Relaxed structures from a DFT study of Pd vacancy in PdSi (Pnma)

They can include metastable forms and reference structures, such as a clean host or a free molecule. Learned potentials proposed many of the starting structures, and made any amorphous part.

A periodic cell (Pd47Si48), relaxed in r2SCAN:
95
Lattice="0 -10.3501 6.1305 0 10.3501 6.1305 -11.1664 0 -6.1305" pbc="T T T"
Pd -11.144 0.862 -4.967
Si -10.175 -2.587 -2.623
Si -10.184 0.852 -2.633
Si -10.183 4.316 -2.63
Pd -8.382 -4.295 -1.893
Pd -8.382 -0.881 -1.893
Pd -8.387 2.584 -1.893
Pd -5.598 -0.921 -1.157
Pd -5.607 2.548 -1.152
Si -7.377 4.327 -0.465
Si -7.387 -6.011 -0.436
Si -7.306 -2.587 -0.371
Si -7.387 0.836 -0.436
Si -1.825 0.857 -0.422
Si -9.349 -7.763 0.434
Si -9.344 -4.321 0.43
Si -9.344 -0.853 0.429
Si -9.349 2.588 0.434
Si -3.788 2.575 0.445
Si -9.339 6.04 0.428
Si -3.791 -0.862 0.472
Pd -11.156 -6.03 1.162
Pd -5.572 -5.94 1.187
Pd -11.14 -2.587 1.172
Pd -5.572 0.765 1.187
Pd -11.156 0.855 1.162
Pd -11.144 4.313 1.164
Pd -5.571 4.293 1.171
Pd -11.163 7.763 1.175
Pd -8.352 -9.486 1.882
Pd -8.362 -6.058 1.889
Pd -8.344 -2.587 1.859
Pd -2.798 -2.587 1.853
Pd -8.362 0.883 1.889
Pd -2.776 0.889 1.91
Pd -8.352 4.311 1.882
Pd -2.782 4.307 1.888
Pd -8.353 7.763 1.892
Si -6.546 -7.725 2.623
Si -0.98 -4.315 2.628
Si -6.511 -4.148 2.571
Si -6.511 -1.026 2.571
Si -0.98 -0.86 2.628
Si -6.546 2.55 2.623
Si -0.974 2.592 2.626
Si -6.553 6.03 2.627
Si -6.553 9.496 2.627
Si -4.73 -2.587 3.265
Si -4.621 -9.502 3.5
Si -4.621 -6.041 3.532
Si -10.188 -2.587 3.501
Si -10.183 0.859 3.501
Si -4.621 0.866 3.532
Si -10.184 4.324 3.498
Si -4.621 4.327 3.5
Si -4.592 7.763 3.504
Pd -2.811 -7.773 4.245
Pd -8.369 -4.301 4.211
Pd -2.829 -4.3 4.22
Pd -8.369 -0.873 4.211
Pd -2.829 -0.875 4.22
Pd -8.387 2.592 4.237
Pd -2.811 2.598 4.245
Pd -2.816 6.025 4.241
Pd -2.816 9.5 4.241
Pd -0.017 -7.76 4.954
Pd -5.606 -4.293 4.98
Pd -0.023 -4.306 4.958
Pd -5.606 -0.882 4.98
Pd -0.023 -0.868 4.958
Pd -5.607 2.627 4.978
Pd -0.017 2.586 4.954
Pd -0.009 6.04 4.959
Pd -5.598 6.096 4.974
Si -1.828 -6.024 5.677
Si -7.385 -2.587 5.695
Si -1.825 -2.587 5.687
Si -7.377 0.848 5.665
Si -1.828 0.85 5.677
Si -1.825 4.319 5.708
Si -1.823 7.763 5.682
Si -3.77 -4.306 6.556
Si -9.339 -0.865 6.558
Si -3.77 -0.869 6.556
Si -3.787 2.6 6.576
Si -3.791 6.037 6.603
Pd -5.556 -2.587 7.32
Pd -5.571 0.883 7.301
Pd -2.763 -2.587 8.035
Pd -2.782 0.868 8.019
Pd -2.776 4.286 8.04
Si -0.985 -4.317 8.759
Si -0.985 -0.857 8.759
Si -0.974 2.583 8.757
Pd -0.009 -0.864 11.09
